Relaxed structures from a DFT study of H at the Σ3 (111)[1-10] symmetric tilt grain boundary in fcc Rh

They can include metastable forms and reference structures, such as a clean host or a free molecule. Learned potentials proposed many of the starting structures, and made any amorphous part.

A periodic cell (1 H and 144 Rh atoms), relaxed in r2SCAN with the first 12 atoms held:
145
Lattice="8.0623 4.6548 0 -8.0623 4.6548 0 0 0 26.3366" pbc="T T T"
Rh -0.672 1.163 0
Rh 2.016 1.164 0
Rh -4.703 3.491 0
Rh -2.016 3.491 0
Rh 0.672 3.491 0
Rh 3.359 3.491 0
Rh 6.047 3.491 0
Rh -3.359 5.818 0
Rh -0.672 5.818 0
Rh 2.016 5.818 0
Rh 4.703 5.818 0
Rh 0.672 8.146 0
Rh 0.671 0.387 2.198
Rh -3.361 2.715 2.198
Rh -0.673 2.715 2.199
Rh 2.014 2.715 2.199
Rh 4.702 2.715 2.198
Rh -4.704 5.042 2.199
Rh -2.017 5.042 2.199
Rh 0.671 5.042 2.198
Rh 3.358 5.042 2.199
Rh 6.046 5.042 2.199
Rh -0.673 7.37 2.199
Rh 2.014 7.37 2.199
Rh -2.018 1.939 4.385
Rh 0.669 1.938 4.385
Rh 3.357 1.939 4.385
Rh -6.049 4.266 4.385
Rh -3.362 4.266 4.385
Rh -0.674 4.266 4.384
Rh 2.013 4.266 4.385
Rh 4.701 4.266 4.385
Rh 7.388 4.266 4.385
Rh -2.018 6.593 4.385
Rh 0.669 6.593 4.385
Rh 3.356 6.593 4.384
Rh -0.676 1.164 6.579
Rh 2.014 1.164 6.579
Rh -4.705 3.49 6.579
Rh -2.018 3.491 6.58
Rh 0.669 3.491 6.579
Rh 3.357 3.491 6.58
Rh 6.043 3.49 6.579
Rh -3.361 5.817 6.58
Rh -0.675 5.817 6.58
Rh 2.013 5.817 6.58
Rh 4.7 5.818 6.58
Rh 0.669 8.144 6.579
Rh 0.669 0.387 8.763
Rh -3.364 2.715 8.775
Rh -0.677 2.715 8.774
Rh 2.015 2.715 8.774
Rh 4.702 2.715 8.775
Rh -4.704 5.044 8.774
Rh -2.019 5.042 8.775
Rh 0.669 5.04 8.775
Rh 3.356 5.042 8.775
Rh 6.042 5.044 8.774
Rh -0.674 7.367 8.774
Rh 2.012 7.367 8.774
Rh 0.667 1.968 10.944
Rh -6.025 4.251 10.944
Rh 7.36 4.251 10.944
Rh -2.031 1.944 10.963
Rh 3.366 1.944 10.962
Rh -3.361 4.268 10.967
Rh -0.679 4.267 10.966
Rh 2.015 4.267 10.966
Rh 4.696 4.268 10.966
Rh -2.019 6.589 10.966
Rh 0.668 6.581 10.962
Rh 3.355 6.589 10.966
H 0.668 0.387 12.071
Rh -0.704 1.177 13.193
Rh 2.036 1.177 13.193
Rh -4.7 3.484 13.174
Rh -2.022 3.491 13.171
Rh 0.666 3.499 13.174
Rh 3.354 3.491 13.171
Rh 6.032 3.484 13.174
Rh -3.363 5.816 13.171
Rh -0.679 5.815 13.171
Rh 2.012 5.815 13.171
Rh 4.695 5.815 13.171
Rh 0.666 8.114 13.193
Rh -2.022 1.94 15.38
Rh 0.668 1.941 15.38
Rh 3.359 1.94 15.38
Rh -6.048 4.265 15.38
Rh -3.363 4.267 15.375
Rh -0.676 4.266 15.375
Rh 2.013 4.266 15.375
Rh 4.699 4.266 15.375
Rh 7.385 4.265 15.381
Rh -2.019 6.593 15.375
Rh 0.668 6.59 15.38
Rh 3.356 6.593 15.375
Rh 0.668 0.387 17.563
Rh -3.364 2.715 17.564
Rh -0.676 2.715 17.563
Rh 2.012 2.715 17.563
Rh 4.7 2.715 17.564
Rh -4.706 5.042 17.563
Rh -2.019 5.042 17.562
Rh 0.668 5.04 17.564
Rh 3.356 5.042 17.562
Rh 6.042 5.042 17.563
Rh -0.676 7.368 17.563
Rh 2.012 7.368 17.563
Rh -0.675 1.163 19.757
Rh 2.013 1.163 19.758
Rh -4.706 3.491 19.758
Rh -2.018 3.491 19.758
Rh 0.669 3.49 19.758
Rh 3.357 3.491 19.758
Rh 6.045 3.491 19.758
Rh -3.362 5.818 19.758
Rh -0.674 5.818 19.758
Rh 2.013 5.818 19.758
Rh 4.7 5.818 19.758
Rh 0.669 8.145 19.757
Rh -2.017 1.939 21.952
Rh 0.67 1.939 21.952
Rh 3.358 1.939 21.952
Rh -6.048 4.267 21.952
Rh -3.361 4.267 21.952
Rh -0.673 4.266 21.952
Rh 2.014 4.266 21.952
Rh 4.702 4.267 21.952
Rh 7.389 4.267 21.952
Rh -2.017 6.594 21.952
Rh 0.671 6.594 21.952
Rh 3.358 6.594 21.952
Rh 0.67 0.387 24.138
Rh -3.361 2.715 24.138
Rh -0.674 2.714 24.138
Rh 2.014 2.715 24.138
Rh 4.701 2.715 24.138
Rh -4.705 5.042 24.138
Rh -2.017 5.042 24.138
Rh 0.67 5.042 24.138
Rh 3.358 5.042 24.138
Rh 6.045 5.042 24.138
Rh -0.674 7.369 24.138
Rh 2.014 7.369 24.138

A periodic cell (1 H and 144 Rh atoms), relaxed in r2SCAN with the first 12 atoms held:
145
Lattice="8.0623 4.6548 0 -8.0623 4.6548 0 0 0 26.3366" pbc="T T T"
Rh -0.672 1.163 0
Rh 2.016 1.164 0
Rh -4.703 3.491 0
Rh -2.016 3.491 0
Rh 0.672 3.491 0
Rh 3.359 3.491 0
Rh 6.047 3.491 0
Rh -3.359 5.818 0
Rh -0.672 5.818 0
Rh 2.016 5.818 0
Rh 4.703 5.818 0
Rh 0.672 8.146 0
Rh 0.67 0.387 2.199
Rh -3.361 2.714 2.199
Rh -0.673 2.714 2.199
Rh 2.014 2.714 2.199
Rh 4.702 2.714 2.199
Rh -4.705 5.042 2.199
Rh -2.017 5.042 2.199
Rh 0.67 5.042 2.199
Rh 3.358 5.042 2.199
Rh 6.045 5.042 2.199
Rh -0.673 7.369 2.199
Rh 2.014 7.369 2.199
Rh -2.019 1.938 4.385
Rh 0.668 1.939 4.384
Rh 3.357 1.938 4.384
Rh -6.05 4.264 4.384
Rh -3.362 4.265 4.385
Rh -0.675 4.266 4.385
Rh 2.013 4.266 4.385
Rh 4.7 4.266 4.385
Rh 7.387 4.265 4.385
Rh -2.018 6.592 4.385
Rh 0.668 6.592 4.386
Rh 3.357 6.592 4.386
Rh -0.677 1.163 6.58
Rh 2.012 1.162 6.569
Rh -4.707 3.487 6.58
Rh -2.02 3.49 6.581
Rh 0.666 3.49 6.58
Rh 3.358 3.49 6.58
Rh 6.044 3.49 6.581
Rh -3.361 5.818 6.58
Rh -0.675 5.817 6.581
Rh 2.012 5.816 6.581
Rh 4.7 5.817 6.581
Rh 0.669 8.142 6.58
Rh 0.642 0.371 8.76
Rh -3.363 2.71 8.781
Rh -0.686 2.719 8.776
Rh 2.012 2.744 8.76
Rh 4.71 2.719 8.776
Rh -4.681 5.025 8.76
Rh -2.017 5.043 8.781
Rh 0.665 5.042 8.781
Rh 3.359 5.042 8.781
Rh 6.041 5.042 8.781
Rh -0.675 7.365 8.781
Rh 2.012 7.356 8.776
H 2.012 1.162 9.879
Rh -2.023 1.935 10.971
Rh 0.64 1.952 10.994
Rh 3.381 1.952 10.995
Rh -6.052 4.234 10.994
Rh -3.354 4.258 10.977
Rh -0.676 4.267 10.971
Rh 2.01 4.277 10.977
Rh 4.698 4.268 10.971
Rh 7.375 4.258 10.977
Rh -2.018 6.59 10.971
Rh 0.664 6.591 10.971
Rh 3.357 6.591 10.971
Rh -0.68 1.159 13.178
Rh 2.009 1.16 13.189
Rh -4.707 3.487 13.178
Rh -2.021 3.487 13.176
Rh 0.666 3.49 13.178
Rh 3.353 3.49 13.178
Rh 6.039 3.487 13.176
Rh -3.363 5.814 13.178
Rh -0.678 5.815 13.175
Rh 2.01 5.816 13.176
Rh 4.697 5.815 13.175
Rh 0.663 8.141 13.178
Rh -2.02 1.937 15.375
Rh 0.667 1.938 15.378
Rh 3.356 1.938 15.378
Rh -6.051 4.264 15.378
Rh -3.363 4.264 15.377
Rh -0.676 4.265 15.376
Rh 2.011 4.265 15.377
Rh 4.699 4.265 15.375
Rh 7.386 4.264 15.377
Rh -2.019 6.592 15.375
Rh 0.667 6.592 15.375
Rh 3.355 6.592 15.376
Rh 0.667 0.385 17.563
Rh -3.363 2.713 17.562
Rh -0.676 2.713 17.562
Rh 2.011 2.713 17.563
Rh 4.699 2.713 17.562
Rh -4.707 5.04 17.563
Rh -2.019 5.04 17.562
Rh 0.667 5.041 17.562
Rh 3.355 5.041 17.562
Rh 6.042 5.04 17.563
Rh -0.676 7.368 17.563
Rh 2.011 7.368 17.562
Rh -0.675 1.162 19.757
Rh 2.013 1.162 19.757
Rh -4.706 3.489 19.757
Rh -2.019 3.49 19.757
Rh 0.669 3.49 19.757
Rh 3.356 3.489 19.757
Rh 6.044 3.49 19.757
Rh -3.362 5.817 19.757
Rh -0.675 5.817 19.757
Rh 2.013 5.817 19.757
Rh 4.7 5.817 19.757
Rh 0.669 8.144 19.757
Rh -2.017 1.939 21.952
Rh 0.67 1.939 21.952
Rh 3.357 1.938 21.952
Rh -6.049 4.266 21.952
Rh -3.361 4.266 21.952
Rh -0.674 4.266 21.952
Rh 2.014 4.266 21.952
Rh 4.701 4.266 21.952
Rh 7.389 4.266 21.952
Rh -2.017 6.593 21.952
Rh 0.67 6.593 21.952
Rh 3.358 6.593 21.952
Rh 0.67 0.387 24.138
Rh -3.361 2.714 24.138
Rh -0.674 2.714 24.138
Rh 2.014 2.714 24.138
Rh 4.701 2.714 24.138
Rh -4.705 5.042 24.138
Rh -2.018 5.042 24.138
Rh 0.67 5.041 24.138
Rh 3.357 5.041 24.138
Rh 6.045 5.042 24.138
Rh -0.674 7.369 24.138
Rh 2.014 7.369 24.138

A periodic cell (1 H and 144 Rh atoms), relaxed in r2SCAN with the first 12 atoms held:
145
Lattice="8.0623 4.6548 0 -8.0623 4.6548 0 0 0 26.3366" pbc="T T T"
Rh -0.672 1.163 0
Rh 2.016 1.164 0
Rh -4.703 3.491 0
Rh -2.016 3.491 0
Rh 0.672 3.491 0
Rh 3.359 3.491 0
Rh 6.047 3.491 0
Rh -3.359 5.818 0
Rh -0.672 5.818 0
Rh 2.016 5.818 0
Rh 4.703 5.818 0
Rh 0.672 8.146 0
Rh 0.67 0.388 2.197
Rh -3.362 2.716 2.198
Rh -0.674 2.716 2.198
Rh 2.015 2.716 2.198
Rh 4.703 2.716 2.198
Rh -4.704 5.044 2.198
Rh -2.017 5.043 2.199
Rh 0.67 5.042 2.198
Rh 3.358 5.043 2.199
Rh 6.045 5.043 2.198
Rh -0.673 7.37 2.198
Rh 2.014 7.37 2.198
Rh -2.02 1.941 4.383
Rh 0.669 1.942 4.382
Rh 3.358 1.941 4.383
Rh -6.048 4.267 4.382
Rh -3.362 4.268 4.385
Rh -0.674 4.268 4.385
Rh 2.013 4.268 4.385
Rh 4.7 4.268 4.385
Rh 7.387 4.267 4.382
Rh -2.018 6.595 4.385
Rh 0.669 6.594 4.383
Rh 3.357 6.595 4.385
Rh -0.683 1.17 6.568
Rh 2.021 1.17 6.568
Rh -4.706 3.493 6.582
Rh -2.019 3.494 6.581
Rh 0.669 3.493 6.581
Rh 3.357 3.494 6.581
Rh 6.043 3.493 6.582
Rh -3.361 5.82 6.581
Rh -0.676 5.819 6.581
Rh 2.014 5.819 6.581
Rh 4.699 5.82 6.581
Rh 0.669 8.138 6.568
Rh 0.668 0.39 8.687
Rh -3.363 2.718 8.78
Rh -0.68 2.722 8.776
Rh 2.018 2.722 8.776
Rh 4.701 2.718 8.78
Rh -4.699 5.047 8.776
Rh -2.019 5.045 8.778
Rh 0.669 5.044 8.78
Rh 3.356 5.045 8.778
Rh 6.037 5.047 8.777
Rh -0.676 7.365 8.776
Rh 2.014 7.365 8.776
H 0.671 0.392 10.426
Rh -2.024 1.943 10.971
Rh 3.359 1.944 10.971
Rh 0.666 2.031 11.005
Rh -5.974 4.223 11.005
Rh 7.31 4.225 11.005
Rh -3.35 4.269 10.972
Rh -0.683 4.281 10.972
Rh 2.018 4.281 10.972
Rh 4.685 4.268 10.972
Rh -2.027 6.585 10.972
Rh 0.667 6.592 10.971
Rh 3.362 6.584 10.972
Rh -0.679 1.166 13.186
Rh 2.011 1.166 13.186
Rh -4.699 3.487 13.191
Rh -2.018 3.493 13.177
Rh 0.667 3.503 13.191
Rh 3.351 3.493 13.178
Rh 6.032 3.487 13.191
Rh -3.366 5.817 13.178
Rh -0.679 5.822 13.177
Rh 2.012 5.822 13.177
Rh 4.699 5.817 13.177
Rh 0.666 8.145 13.186
Rh -2.019 1.942 15.378
Rh 0.669 1.942 15.38
Rh 3.356 1.942 15.378
Rh -6.05 4.269 15.38
Rh -3.361 4.27 15.38
Rh -0.676 4.271 15.38
Rh 2.013 4.271 15.38
Rh 4.699 4.27 15.38
Rh 7.387 4.269 15.38
Rh -2.019 6.596 15.38
Rh 0.668 6.597 15.378
Rh 3.356 6.596 15.38
Rh 0.668 0.39 17.564
Rh -3.362 2.717 17.564
Rh -0.676 2.718 17.565
Rh 2.012 2.718 17.565
Rh 4.699 2.717 17.564
Rh -4.706 5.044 17.565
Rh -2.019 5.045 17.566
Rh 0.668 5.046 17.564
Rh 3.356 5.045 17.566
Rh 6.042 5.044 17.565
Rh -0.676 7.371 17.565
Rh 2.013 7.371 17.565
Rh -0.674 1.165 19.758
Rh 2.013 1.166 19.758
Rh -4.705 3.493 19.759
Rh -2.018 3.493 19.76
Rh 0.67 3.493 19.759
Rh 3.357 3.493 19.759
Rh 6.045 3.493 19.759
Rh -3.362 5.821 19.759
Rh -0.674 5.82 19.76
Rh 2.013 5.82 19.76
Rh 4.701 5.821 19.76
Rh 0.669 8.148 19.758
Rh -2.017 1.941 21.953
Rh 0.67 1.941 21.953
Rh 3.358 1.941 21.953
Rh -6.048 4.269 21.953
Rh -3.361 4.268 21.953
Rh -0.673 4.269 21.953
Rh 2.014 4.269 21.953
Rh 4.702 4.269 21.953
Rh 7.389 4.269 21.953
Rh -2.017 6.596 21.953
Rh 0.671 6.596 21.953
Rh 3.358 6.596 21.953
Rh 0.67 0.388 24.138
Rh -3.361 2.716 24.139
Rh -0.674 2.715 24.139
Rh 2.014 2.716 24.139
Rh 4.701 2.716 24.139
Rh -4.705 5.043 24.139
Rh -2.017 5.043 24.139
Rh 0.67 5.043 24.139
Rh 3.358 5.043 24.138
Rh 6.045 5.043 24.139
Rh -0.673 7.37 24.139
Rh 2.014 7.37 24.139

A periodic cell (1 H and 144 Rh atoms), relaxed in r2SCAN with the first 12 atoms held:
145
Lattice="8.0623 4.6548 0 -8.0623 4.6548 0 0 0 26.3366" pbc="T T T"
Rh -0.672 1.163 0
Rh 2.016 1.164 0
Rh -4.703 3.491 0
Rh -2.016 3.491 0
Rh 0.672 3.491 0
Rh 3.359 3.491 0
Rh 6.047 3.491 0
Rh -3.359 5.818 0
Rh -0.672 5.818 0
Rh 2.016 5.818 0
Rh 4.703 5.818 0
Rh 0.672 8.146 0
Rh 0.671 0.387 2.197
Rh -3.361 2.715 2.198
Rh -0.673 2.715 2.198
Rh 2.014 2.715 2.197
Rh 4.702 2.715 2.198
Rh -4.704 5.042 2.197
Rh -2.017 5.042 2.198
Rh 0.671 5.042 2.198
Rh 3.358 5.042 2.198
Rh 6.046 5.042 2.198
Rh -0.673 7.37 2.198
Rh 2.014 7.369 2.198
Rh -2.019 1.939 4.384
Rh 0.669 1.939 4.383
Rh 3.357 1.938 4.383
Rh -6.049 4.266 4.383
Rh -3.363 4.266 4.383
Rh -0.674 4.266 4.384
Rh 2.013 4.265 4.383
Rh 4.701 4.266 4.384
Rh 7.389 4.267 4.383
Rh -2.018 6.594 4.384
Rh 0.669 6.593 4.384
Rh 3.357 6.593 4.384
Rh -0.675 1.163 6.577
Rh 2.013 1.163 6.578
Rh -4.705 3.489 6.577
Rh -2.02 3.491 6.578
Rh 0.669 3.491 6.577
Rh 3.357 3.491 6.577
Rh 6.046 3.491 6.578
Rh -3.361 5.818 6.577
Rh -0.674 5.817 6.579
Rh 2.013 5.816 6.578
Rh 4.7 5.818 6.579
Rh 0.669 8.144 6.577
Rh 0.668 0.387 8.768
Rh -3.365 2.716 8.775
Rh -0.684 2.72 8.762
Rh 2.013 2.715 8.768
Rh 4.71 2.72 8.762
Rh -4.705 5.042 8.768
Rh -2.021 5.044 8.775
Rh 0.668 5.039 8.775
Rh 3.357 5.039 8.775
Rh 6.046 5.043 8.775
Rh -0.672 7.37 8.775
Rh 2.012 7.358 8.762
Rh 0.592 1.983 10.936
Rh 3.43 1.981 10.936
Rh -6.05 4.178 10.936
Rh -2.033 1.938 10.967
Rh -3.36 4.263 10.969
Rh -0.683 4.277 10.967
Rh 2.011 4.27 10.969
Rh 4.706 4.277 10.967
Rh 7.383 4.263 10.969
Rh -2.006 6.593 10.967
Rh 0.661 6.581 10.967
Rh 3.362 6.581 10.967
H 2.01 1.161 11.534
Rh -0.683 1.161 13.177
Rh -4.706 3.484 13.178
Rh -2.022 3.489 13.173
Rh 0.663 3.493 13.178
Rh 3.356 3.493 13.177
Rh 6.042 3.489 13.174
Rh -3.36 5.816 13.177
Rh -0.677 5.816 13.175
Rh 2.01 5.815 13.173
Rh 4.697 5.816 13.175
Rh 0.663 8.139 13.177
Rh 2.01 1.162 13.273
Rh -2.021 1.938 15.377
Rh 0.659 1.943 15.393
Rh 3.365 1.944 15.393
Rh -6.051 4.255 15.393
Rh -3.364 4.266 15.376
Rh -0.676 4.267 15.377
Rh 2.012 4.265 15.376
Rh 4.7 4.267 15.377
Rh 7.387 4.266 15.376
Rh -2.018 6.593 15.377
Rh 0.667 6.592 15.377
Rh 3.356 6.592 15.377
Rh 0.666 0.386 17.568
Rh -3.363 2.713 17.564
Rh -0.678 2.715 17.567
Rh 2.012 2.716 17.568
Rh 4.701 2.715 17.567
Rh -4.705 5.04 17.568
Rh -2.019 5.041 17.564
Rh 0.668 5.042 17.564
Rh 3.355 5.042 17.564
Rh 6.042 5.041 17.564
Rh -0.676 7.368 17.564
Rh 2.012 7.366 17.567
Rh -0.675 1.163 19.76
Rh 2.013 1.163 19.761
Rh -4.706 3.49 19.76
Rh -2.019 3.491 19.76
Rh 0.668 3.49 19.76
Rh 3.357 3.49 19.76
Rh 6.045 3.491 19.76
Rh -3.362 5.818 19.76
Rh -0.675 5.818 19.759
Rh 2.013 5.816 19.76
Rh 4.7 5.818 19.759
Rh 0.669 8.144 19.76
Rh -2.018 1.939 21.953
Rh 0.67 1.939 21.954
Rh 3.358 1.939 21.954
Rh -6.048 4.266 21.954
Rh -3.361 4.267 21.954
Rh -0.674 4.266 21.953
Rh 2.014 4.266 21.954
Rh 4.702 4.267 21.953
Rh 7.389 4.267 21.954
Rh -2.017 6.594 21.953
Rh 0.67 6.593 21.953
Rh 3.358 6.593 21.953
Rh 0.67 0.387 24.139
Rh -3.361 2.714 24.139
Rh -0.674 2.714 24.139
Rh 2.013 2.714 24.139
Rh 4.701 2.714 24.139
Rh -4.705 5.042 24.139
Rh -2.018 5.042 24.139
Rh 0.67 5.042 24.139
Rh 3.357 5.042 24.139
Rh 6.045 5.042 24.139
Rh -0.674 7.369 24.139
Rh 2.014 7.369 24.139

A periodic cell (1 H and 144 Rh atoms), relaxed in r2SCAN with the first 12 atoms held:
145
Lattice="8.0623 4.6548 0 -8.0623 4.6548 0 0 0 26.3366" pbc="T T T"
Rh -0.672 1.163 0
Rh 2.016 1.164 0
Rh -4.703 3.491 0
Rh -2.016 3.491 0
Rh 0.672 3.491 0
Rh 3.359 3.491 0
Rh 6.047 3.491 0
Rh -3.359 5.818 0
Rh -0.672 5.818 0
Rh 2.016 5.818 0
Rh 4.703 5.818 0
Rh 0.672 8.146 0
Rh 0.671 0.388 2.197
Rh -3.36 2.715 2.198
Rh -0.673 2.715 2.198
Rh 2.014 2.715 2.198
Rh 4.702 2.715 2.197
Rh -4.704 5.042 2.197
Rh -2.017 5.043 2.197
Rh 0.671 5.043 2.198
Rh 3.358 5.042 2.197
Rh 6.046 5.042 2.198
Rh -0.673 7.37 2.198
Rh 2.014 7.37 2.198
Rh -2.018 1.939 4.383
Rh 0.669 1.939 4.383
Rh 3.357 1.939 4.382
Rh -6.049 4.266 4.383
Rh -3.362 4.266 4.383
Rh -0.675 4.267 4.382
Rh 2.013 4.267 4.383
Rh 4.702 4.266 4.383
Rh 7.39 4.267 4.382
Rh -2.017 6.594 4.383
Rh 0.67 6.593 4.383
Rh 3.357 6.592 4.382
Rh -0.675 1.163 6.578
Rh 2.012 1.163 6.575
Rh -4.705 3.489 6.576
Rh -2.018 3.49 6.578
Rh 0.668 3.491 6.576
Rh 3.357 3.492 6.575
Rh 6.045 3.491 6.576
Rh -3.36 5.817 6.575
Rh -0.674 5.818 6.578
Rh 2.013 5.818 6.579
Rh 4.7 5.818 6.578
Rh 0.669 8.145 6.578
Rh 0.669 0.388 8.776
Rh -3.361 2.712 8.773
Rh -0.677 2.716 8.774
Rh 2.004 2.72 8.76
Rh 4.711 2.721 8.76
Rh -4.705 5.032 8.76
Rh -2.018 5.042 8.776
Rh 0.667 5.044 8.773
Rh 3.357 5.043 8.776
Rh 6.047 5.044 8.773
Rh -0.672 7.371 8.773
Rh 2.013 7.367 8.774
Rh 3.356 1.939 10.863
Rh -2.019 1.939 10.96
Rh 0.661 1.941 10.961
Rh -6.052 4.259 10.961
Rh -3.362 4.259 10.961
Rh -0.676 4.266 10.967
Rh 2.007 4.271 10.961
Rh 4.705 4.271 10.961
Rh 7.387 4.266 10.966
Rh -2.013 6.596 10.961
Rh 0.668 6.593 10.96
Rh 3.356 6.593 10.967
H 3.355 1.938 12.606
Rh 1.934 1.118 13.205
Rh -0.69 1.165 13.17
Rh -4.709 3.489 13.173
Rh -2.018 3.476 13.171
Rh 0.666 3.489 13.173
Rh 6.041 3.489 13.173
Rh 3.354 3.577 13.205
Rh -3.288 5.772 13.205
Rh -0.664 5.82 13.17
Rh 2 5.826 13.171
Rh 4.707 5.826 13.17
Rh 0.663 8.131 13.171
Rh -2.019 1.939 15.382
Rh 0.663 1.942 15.386
Rh 3.356 1.939 15.387
Rh -6.051 4.26 15.386
Rh -3.362 4.26 15.386
Rh -0.675 4.266 15.377
Rh 2.007 4.27 15.386
Rh 4.705 4.27 15.385
Rh 7.387 4.266 15.378
Rh -2.013 6.597 15.385
Rh 0.669 6.594 15.382
Rh 3.356 6.594 15.377
Rh 0.667 0.387 17.567
Rh -3.362 2.712 17.568
Rh -0.677 2.715 17.568
Rh 2.011 2.715 17.564
Rh 4.701 2.715 17.564
Rh -4.706 5.041 17.564
Rh -2.018 5.041 17.567
Rh 0.667 5.043 17.568
Rh 3.356 5.043 17.567
Rh 6.045 5.043 17.568
Rh -0.674 7.37 17.568
Rh 2.012 7.367 17.568
Rh -0.674 1.164 19.761
Rh 2.013 1.163 19.759
Rh -4.705 3.491 19.76
Rh -2.018 3.491 19.761
Rh 0.67 3.491 19.76
Rh 3.357 3.49 19.759
Rh 6.044 3.49 19.76
Rh -3.362 5.818 19.759
Rh -0.674 5.819 19.761
Rh 2.013 5.818 19.761
Rh 4.701 5.818 19.761
Rh 0.67 8.146 19.761
Rh -2.017 1.94 21.954
Rh 0.671 1.94 21.954
Rh 3.358 1.939 21.953
Rh -6.048 4.267 21.954
Rh -3.361 4.267 21.954
Rh -0.673 4.267 21.955
Rh 2.014 4.267 21.954
Rh 4.702 4.266 21.954
Rh 7.39 4.267 21.955
Rh -2.017 6.594 21.954
Rh 0.671 6.594 21.954
Rh 3.358 6.594 21.955
Rh 0.67 0.387 24.139
Rh -3.361 2.715 24.139
Rh -0.674 2.715 24.139
Rh 2.014 2.715 24.139
Rh 4.701 2.715 24.139
Rh -4.705 5.042 24.139
Rh -2.017 5.042 24.139
Rh 0.67 5.042 24.139
Rh 3.358 5.042 24.139
Rh 6.045 5.042 24.139
Rh -0.674 7.37 24.139
Rh 2.014 7.369 24.139

A periodic cell (1 H and 143 Rh atoms), relaxed in r2SCAN with the first 12 atoms held:
144
Lattice="8.0623 4.6548 0 -8.0623 4.6548 0 0 0 26.3366" pbc="T T T"
Rh -0.672 1.163 0
Rh 2.016 1.164 0
Rh -4.703 3.491 0
Rh -2.016 3.491 0
Rh 0.672 3.491 0
Rh 3.359 3.491 0
Rh 6.047 3.491 0
Rh -3.359 5.818 0
Rh -0.672 5.818 0
Rh 2.016 5.818 0
Rh 4.703 5.818 0
Rh 0.672 8.146 0
Rh 0.669 0.386 2.204
Rh -3.361 2.714 2.204
Rh -0.674 2.714 2.203
Rh 2.013 2.714 2.204
Rh 4.701 2.713 2.201
Rh -4.705 5.041 2.201
Rh -2.018 5.042 2.201
Rh 0.669 5.041 2.204
Rh 3.357 5.042 2.204
Rh 6.044 5.041 2.204
Rh -0.674 7.369 2.203
Rh 2.013 7.369 2.204
Rh -2.019 1.937 4.393
Rh 0.669 1.938 4.393
Rh 3.356 1.938 4.392
Rh -6.052 4.264 4.394
Rh -3.363 4.266 4.392
Rh -0.674 4.264 4.393
Rh 2.012 4.265 4.393
Rh 4.699 4.266 4.393
Rh 7.387 4.265 4.393
Rh -2.019 6.592 4.392
Rh 0.668 6.592 4.393
Rh 3.356 6.593 4.393
Rh -0.676 1.162 6.59
Rh 2.012 1.161 6.589
Rh -4.708 3.49 6.589
Rh -2.019 3.49 6.588
Rh 0.673 3.486 6.599
Rh 3.356 3.489 6.588
Rh 6.042 3.49 6.589
Rh -3.363 5.817 6.594
Rh -0.676 5.815 6.589
Rh 2.012 5.817 6.59
Rh 4.699 5.822 6.599
Rh 0.666 8.143 6.596
Rh 0.668 0.387 8.791
Rh -3.365 2.713 8.788
Rh -0.68 2.712 8.789
Rh 2.01 2.712 8.788
Rh 4.697 2.712 8.789
Rh -4.706 5.041 8.791
Rh -2.022 5.04 8.789
Rh 0.664 5.043 8.79
Rh 3.352 5.038 8.789
Rh 6.043 5.036 8.79
Rh -0.673 7.37 8.783
Rh 2.013 7.368 8.791
Rh -2.029 1.935 10.978
Rh 0.668 1.938 10.98
Rh -6.043 4.27 10.984
Rh -3.373 4.275 11.001
Rh -0.691 4.259 10.976
Rh 2.004 4.259 10.978
Rh 4.686 4.255 10.977
Rh -4.703 6.579 11.001
Rh -2.056 6.571 10.973
Rh 0.661 6.593 10.979
Rh 3.356 6.593 10.98
Rh -0.68 8.914 10.979
H -2.346 6.405 12.773
Rh -0.672 1.168 13.169
Rh -4.695 3.521 13.17
Rh -2.037 3.509 13.171
Rh 0.666 3.496 13.17
Rh 3.363 3.465 13.171
Rh 6.01 3.485 13.182
Rh -6.018 5.812 13.17
Rh -0.697 5.791 13.181
Rh 2.019 5.817 13.169
Rh 4.703 5.812 13.17
Rh 0.668 8.144 13.171
Rh -3.364 4.289 15.332
Rh -4.687 6.58 15.332
Rh -2.023 1.939 15.362
Rh 0.674 1.942 15.359
Rh -6.037 4.274 15.357
Rh -0.688 4.266 15.365
Rh 2.011 4.261 15.362
Rh 4.694 4.254 15.365
Rh -2.038 6.582 15.359
Rh 0.667 6.597 15.361
Rh 3.362 6.596 15.359
Rh -0.673 8.917 15.361
Rh 0.671 0.39 17.548
Rh -3.363 2.716 17.549
Rh 2.013 2.713 17.549
Rh 4.699 2.712 17.549
Rh -4.704 5.043 17.546
Rh -2.021 5.042 17.549
Rh 0.667 5.043 17.549
Rh 6.045 5.039 17.549
Rh -0.674 7.369 17.55
Rh 2.016 7.369 17.548
Rh -0.678 2.713 17.55
Rh 3.354 5.04 17.55
Rh -0.674 1.163 19.748
Rh -4.706 3.491 19.748
Rh -2.018 3.491 19.75
Rh 0.674 3.487 19.738
Rh 3.358 3.49 19.75
Rh 6.043 3.491 19.749
Rh -6.049 5.816 19.748
Rh -3.362 5.817 19.744
Rh -0.675 5.816 19.749
Rh 2.013 5.818 19.748
Rh 4.701 5.823 19.738
Rh 0.664 8.142 19.738
Rh -2.017 1.939 21.945
Rh 0.671 1.939 21.944
Rh 3.358 1.939 21.945
Rh -6.049 4.266 21.944
Rh -3.361 4.267 21.945
Rh -0.672 4.265 21.944
Rh 2.014 4.267 21.945
Rh 4.701 4.268 21.944
Rh 7.389 4.266 21.944
Rh -2.018 6.593 21.945
Rh 0.67 6.594 21.944
Rh 3.358 6.594 21.944
Rh 0.67 0.387 24.133
Rh -3.361 2.715 24.133
Rh -0.673 2.714 24.133
Rh 2.014 2.714 24.133
Rh 4.701 2.714 24.136
Rh -4.704 5.042 24.136
Rh -2.018 5.042 24.136
Rh 0.67 5.042 24.133
Rh 3.358 5.042 24.133
Rh 6.045 5.042 24.133
Rh -0.674 7.369 24.134
Rh 2.013 7.369 24.133
